Relaxed structures from a DFT study of N2O adsorbed on bare monoclinic ZrO2(-111)

They can include metastable forms and reference structures, such as a clean host or a free molecule. Learned potentials proposed many of the starting structures, and made any amorphous part.

A slab (N2O73Zr36), relaxed in r2SCAN+rVV10 with the first 36 atoms held:
111
Lattice="11.9703 0 0 -4.9808 11.1149 0 0 0 26" pbc="T T F"
O 8.003 3.232 5
O 2.352 6.937 5
O -3.298 10.642 5
O 10.682 0.442 5.446
O 5.032 4.147 5.446
O -0.619 7.852 5.446
O 4.436 0.532 5.537
O -1.214 4.237 5.537
O 5.106 7.942 5.537
O 8.232 0.659 5.926
Zr 9.528 2.347 5.899
O 2.582 4.364 5.926
Zr 3.877 6.052 5.899
O -3.069 8.069 5.926
Zr -1.773 9.757 5.899
O 1.8 2.027 6.142
O 8.12 5.732 6.142
O 2.47 9.437 6.142
Zr 3.832 2.599 6.155
Zr -1.819 6.304 6.155
Zr 4.501 10.009 6.155
Zr 6.307 0.128 6.431
Zr 0.589 0.353 6.428
Zr 0.657 3.833 6.431
Zr 6.909 4.058 6.428
Zr 6.976 7.538 6.431
Zr 1.258 7.763 6.428
O 5.876 2.143 6.948
O 0.226 5.848 6.948
O 6.546 9.553 6.948
O -0.562 2.257 7.149
O 5.758 5.962 7.149
O 0.108 9.667 7.149
O 8.593 3.098 7.498
O 2.943 6.803 7.498
O -2.708 10.508 7.498
O 3.775 2.959 8.141
O -1.875 6.659 8.139
O 4.447 10.369 8.137
O 6.691 0.216 8.51
O 1.046 3.92 8.512
O 7.364 7.625 8.51
O 0.242 0.304 8.739
O 6.561 4.009 8.737
O 0.909 7.711 8.738
Zr -0.107 5.771 9.049
Zr 6.211 9.478 9.049
Zr 5.536 2.072 9.056
O 4.249 0.471 9.202
O -1.399 4.178 9.2
O 4.918 7.885 9.193
Zr -0.275 2.293 9.289
Zr 6.041 5.996 9.288
Zr 0.391 9.701 9.287
Zr 8.618 3.609 9.516
Zr 2.967 7.316 9.515
Zr -2.684 11.018 9.519
O 9.743 1.722 9.607
O 4.091 5.429 9.611
O -1.563 9.13 9.602
Zr 8.449 0.127 9.753
Zr 2.807 3.827 9.771
Zr -2.852 7.536 9.756
O 1.779 1.893 10.077
O 8.096 5.597 10.071
O 2.447 9.306 10.063
O 7.302 1.979 10.29
O 1.648 5.681 10.299
O -4.006 9.386 10.298
O 4.56 2.935 10.678
O -1.088 6.645 10.671
O 5.233 10.347 10.671
O -0.25 2.809 11.31
O 6.072 6.532 11.304
O 0.412 10.205 11.309
O 8.911 3.644 11.656
O 3.247 7.361 11.651
O -2.401 11.047 11.655
O 8.113 0.053 11.854
O 2.474 3.76 11.88
O -3.189 7.462 11.86
Zr 1.432 1.842 12.378
Zr 7.683 2.067 12.365
Zr 7.749 5.547 12.369
Zr 2.028 5.782 12.375
Zr 2.1 9.256 12.374
Zr -3.619 9.476 12.377
O 6.54 3.874 12.604
O 0.218 0.169 12.655
Zr 4.51 3.288 12.691
Zr -1.146 7.005 12.653
O 0.886 7.582 12.663
Zr 5.178 10.714 12.652
O 5.76 1.532 12.87
Zr -1.187 3.555 12.908
O 0.104 5.246 12.896
Zr 5.123 7.268 12.898
O 6.432 8.949 12.907
Zr -0.521 10.959 12.908
O 9.552 1.663 13.271
O 3.881 5.414 13.284
O -1.75 9.072 13.276
O 3.304 1.729 13.362
O -2.351 5.458 13.365
O 3.977 9.167 13.359
O 0.335 2.664 13.808
O 6.627 6.337 13.808
O 1.007 10.078 13.806
N 5.109 3.656 15.193
N 5.093 4.615 15.784
O 5.064 5.598 16.413

A slab (N2O73Zr36), relaxed in r2SCAN+rVV10 with the first 36 atoms held:
111
Lattice="11.9703 0 0 -4.9808 11.1149 0 0 0 26" pbc="T T F"
O 8.003 3.232 5
O 2.352 6.937 5
O -3.298 10.642 5
O 10.682 0.442 5.446
O 5.032 4.147 5.446
O -0.619 7.852 5.446
O 4.436 0.532 5.537
O -1.214 4.237 5.537
O 5.106 7.942 5.537
O 8.232 0.659 5.926
Zr 9.528 2.347 5.899
O 2.582 4.364 5.926
Zr 3.877 6.052 5.899
O -3.069 8.069 5.926
Zr -1.773 9.757 5.899
O 1.8 2.027 6.142
O 8.12 5.732 6.142
O 2.47 9.437 6.142
Zr 3.832 2.599 6.155
Zr -1.819 6.304 6.155
Zr 4.501 10.009 6.155
Zr 6.307 0.128 6.431
Zr 0.589 0.353 6.428
Zr 0.657 3.833 6.431
Zr 6.909 4.058 6.428
Zr 6.976 7.538 6.431
Zr 1.258 7.763 6.428
O 5.876 2.143 6.948
O 0.226 5.848 6.948
O 6.546 9.553 6.948
O -0.562 2.257 7.149
O 5.758 5.962 7.149
O 0.108 9.667 7.149
O 8.593 3.098 7.498
O 2.943 6.803 7.498
O -2.708 10.508 7.498
O 3.776 2.956 8.139
O -1.873 6.664 8.137
O 4.444 10.37 8.14
O 6.696 0.216 8.512
O 1.044 3.921 8.509
O 7.361 7.626 8.511
O 0.241 0.304 8.738
O 6.56 4.007 8.738
O 0.911 7.713 8.739
Zr 5.543 2.067 9.049
Zr -0.109 5.773 9.049
Zr 6.206 9.482 9.056
O 4.251 0.473 9.199
O -1.402 4.18 9.193
O 4.918 7.881 9.199
Zr -0.279 2.291 9.287
Zr 6.042 5.997 9.288
Zr 0.394 9.703 9.289
Zr 8.617 3.611 9.516
Zr 2.967 7.314 9.518
Zr -2.682 11.019 9.517
O 9.742 1.724 9.613
O 4.089 5.426 9.605
O -1.558 9.132 9.607
Zr 8.457 0.122 9.768
Zr 2.799 3.832 9.756
Zr -2.852 7.537 9.754
O 1.778 1.893 10.071
O 8.098 5.599 10.066
O 2.448 9.303 10.075
O 7.298 1.977 10.299
O 1.645 5.682 10.297
O -4 9.389 10.291
O 4.562 2.939 10.671
O -1.087 6.643 10.671
O 5.227 10.342 10.677
O -0.245 2.833 11.302
O 6.067 6.512 11.308
O 0.419 10.221 11.309
O 8.902 3.652 11.654
O 3.25 7.343 11.654
O -2.389 11.055 11.656
O 8.121 0.056 11.876
O 2.463 3.759 11.86
O -3.188 7.465 11.855
Zr 1.432 1.843 12.366
Zr 7.679 2.075 12.374
Zr 7.751 5.553 12.375
Zr 2.034 5.772 12.376
Zr 2.103 9.252 12.377
Zr -3.619 9.479 12.367
O 0.218 0.173 12.591
Zr 4.506 3.302 12.653
O 6.537 3.878 12.656
Zr -1.142 7.012 12.652
O 0.888 7.58 12.654
Zr 5.177 10.708 12.688
O 5.757 1.542 12.897
Zr -1.191 3.566 12.897
O 0.114 5.245 12.907
Zr 5.132 7.259 12.908
O 6.433 8.95 12.892
Zr -0.517 10.965 12.908
O 9.537 1.694 13.284
O 3.902 5.369 13.274
O -1.748 9.075 13.271
O 3.302 1.754 13.364
O -2.342 5.464 13.359
O 3.973 9.142 13.357
O 0.311 2.633 13.806
O 6.657 6.372 13.806
O 1.006 10.075 13.807
O 5.73 10.94 15.154
N 10.601 0.859 15.734
N 10.498 1.814 16.305

A slab (N2O73Zr36), relaxed in r2SCAN+rVV10 with the first 36 atoms held:
111
Lattice="11.9703 0 0 -4.9808 11.1149 0 0 0 26" pbc="T T F"
O 8.003 3.232 5
O 2.352 6.937 5
O -3.298 10.642 5
O 10.682 0.442 5.446
O 5.032 4.147 5.446
O -0.619 7.852 5.446
O 4.436 0.532 5.537
O -1.214 4.237 5.537
O 5.106 7.942 5.537
O 8.232 0.659 5.926
Zr 9.528 2.347 5.899
O 2.582 4.364 5.926
Zr 3.877 6.052 5.899
O -3.069 8.069 5.926
Zr -1.773 9.757 5.899
O 1.8 2.027 6.142
O 8.12 5.732 6.142
O 2.47 9.437 6.142
Zr 3.832 2.599 6.155
Zr -1.819 6.304 6.155
Zr 4.501 10.009 6.155
Zr 6.307 0.128 6.431
Zr 0.589 0.353 6.428
Zr 0.657 3.833 6.431
Zr 6.909 4.058 6.428
Zr 6.976 7.538 6.431
Zr 1.258 7.763 6.428
O 5.876 2.143 6.948
O 0.226 5.848 6.948
O 6.546 9.553 6.948
O -0.562 2.257 7.149
O 5.758 5.962 7.149
O 0.108 9.667 7.149
O 8.593 3.098 7.498
O 2.943 6.803 7.498
O -2.708 10.508 7.498
O 3.776 2.958 8.138
O -1.873 6.664 8.137
O 4.446 10.371 8.139
O 6.695 0.216 8.511
O 1.045 3.921 8.509
O 7.362 7.627 8.51
O 0.241 0.303 8.739
O 6.56 4.008 8.738
O 0.911 7.713 8.739
Zr 5.543 2.068 9.049
Zr -0.108 5.773 9.049
Zr 6.206 9.481 9.055
O 4.25 0.473 9.197
O -1.402 4.179 9.19
O 4.917 7.882 9.193
Zr -0.279 2.292 9.288
Zr 6.042 5.999 9.287
Zr 0.393 9.703 9.29
Zr 8.618 3.612 9.516
Zr 2.967 7.315 9.518
Zr -2.682 11.019 9.517
O 9.744 1.723 9.616
O 4.092 5.427 9.61
O -1.559 9.132 9.608
Zr 8.455 0.123 9.765
Zr 2.8 3.833 9.756
Zr -2.851 7.536 9.753
O 1.779 1.893 10.069
O 8.096 5.6 10.066
O 2.447 9.303 10.072
O 7.299 1.979 10.295
O 1.646 5.683 10.297
O -4.002 9.387 10.294
O 4.562 2.938 10.669
O -1.087 6.64 10.67
O 5.224 10.335 10.679
O -0.241 2.838 11.302
O 6.074 6.532 11.307
O 0.419 10.224 11.309
O 8.902 3.656 11.653
O 3.254 7.347 11.654
O -2.39 11.057 11.659
O 8.114 0.057 11.869
O 2.466 3.76 11.859
O -3.187 7.463 11.855
Zr 1.437 1.844 12.361
Zr 7.679 2.077 12.37
Zr 7.755 5.554 12.375
Zr 2.036 5.774 12.377
Zr 2.103 9.253 12.375
Zr -3.612 9.475 12.367
O 0.211 0.177 12.578
O 6.537 3.881 12.648
O 0.891 7.579 12.65
Zr 4.508 3.303 12.652
Zr -1.138 7.008 12.651
Zr 5.168 10.723 12.681
O 5.759 1.544 12.898
Zr -1.187 3.556 12.903
O 0.118 5.243 12.913
Zr 5.137 7.266 12.908
O 6.448 8.963 12.94
Zr -0.515 10.965 12.911
O 9.543 1.689 13.26
O 3.907 5.375 13.272
O -1.737 9.067 13.258
O 3.305 1.757 13.361
O -2.34 5.46 13.36
O 3.977 9.151 13.353
O 0.32 2.627 13.806
O 6.657 6.37 13.806
O 1.007 10.073 13.806
O 5.845 10.946 15.176
N 7.01 10.836 15.353
N -3.855 10.724 15.508

A slab (N2O73Zr36), relaxed in r2SCAN+rVV10 with the first 36 atoms held:
111
Lattice="11.9703 0 0 -4.9808 11.1149 0 0 0 26" pbc="T T F"
O 8.003 3.232 5
O 2.352 6.937 5
O -3.298 10.642 5
O 10.682 0.442 5.446
O 5.032 4.147 5.446
O -0.619 7.852 5.446
O 4.436 0.532 5.537
O -1.214 4.237 5.537
O 5.106 7.942 5.537
O 8.232 0.659 5.926
Zr 9.528 2.347 5.899
O 2.582 4.364 5.926
Zr 3.877 6.052 5.899
O -3.069 8.069 5.926
Zr -1.773 9.757 5.899
O 1.8 2.027 6.142
O 8.12 5.732 6.142
O 2.47 9.437 6.142
Zr 3.832 2.599 6.155
Zr -1.819 6.304 6.155
Zr 4.501 10.009 6.155
Zr 6.307 0.128 6.431
Zr 0.589 0.353 6.428
Zr 0.657 3.833 6.431
Zr 6.909 4.058 6.428
Zr 6.976 7.538 6.431
Zr 1.258 7.763 6.428
O 5.876 2.143 6.948
O 0.226 5.848 6.948
O 6.546 9.553 6.948
O -0.562 2.257 7.149
O 5.758 5.962 7.149
O 0.108 9.667 7.149
O 8.593 3.098 7.498
O 2.943 6.803 7.498
O -2.708 10.508 7.498
O 3.777 2.957 8.137
O -1.875 6.665 8.138
O 4.446 10.369 8.136
O 6.692 0.216 8.51
O 1.044 3.921 8.509
O 7.365 7.627 8.512
O 0.241 0.301 8.739
O 6.561 4.009 8.737
O 0.909 7.714 8.737
Zr 5.542 2.069 9.049
Zr -0.11 5.774 9.048
Zr 6.213 9.478 9.05
O 4.249 0.473 9.202
O -1.402 4.177 9.191
O 4.92 7.881 9.193
Zr -0.279 2.292 9.287
Zr 6.043 5.998 9.29
Zr 0.391 9.703 9.292
Zr 8.619 3.61 9.519
Zr 2.967 7.317 9.518
Zr -2.683 11.014 9.519
O 9.745 1.72 9.614
O 4.092 5.428 9.607
O -1.561 9.133 9.609
Zr 8.448 0.125 9.754
Zr 2.801 3.837 9.752
Zr -2.853 7.537 9.762
O 1.782 1.891 10.065
O 8.099 5.596 10.072
O 2.446 9.304 10.069
O 7.299 1.981 10.296
O 1.647 5.687 10.294
O -4.002 9.39 10.307
O 4.565 2.942 10.666
O -1.09 6.642 10.668
O 5.218 10.331 10.663
O -0.238 2.837 11.3
O 6.071 6.523 11.309
O 0.421 10.225 11.313
O 8.912 3.642 11.658
O 3.259 7.351 11.654
O -2.39 11.061 11.672
O 8.114 0.056 11.857
O 2.469 3.763 11.851
O -3.196 7.464 11.86
Zr 1.444 1.843 12.347
Zr 7.688 2.068 12.375
Zr 7.759 5.552 12.38
Zr 2.039 5.774 12.375
Zr 2.105 9.254 12.378
Zr -3.611 9.482 12.392
O 0.201 0.183 12.564
Zr 4.515 3.309 12.647
Zr -1.137 7.008 12.649
O 0.897 7.577 12.648
Zr 5.179 10.717 12.641
O 6.547 3.876 12.653
O 5.764 1.541 12.893
Zr -1.175 3.554 12.906
O 0.124 5.238 12.91
Zr 5.139 7.265 12.91
O 6.442 8.964 12.925
Zr -0.514 10.964 12.917
O -1.709 9.041 13.228
O 9.559 1.661 13.272
O 3.909 5.374 13.271
O 3.314 1.777 13.364
O -2.336 5.455 13.359
O 3.981 9.161 13.356
O 0.341 2.63 13.799
O 6.659 6.37 13.807
O 1.01 10.074 13.811
O -2.967 10.862 15.067
N 1.808 0.682 15.774
N 1.631 1.556 16.452
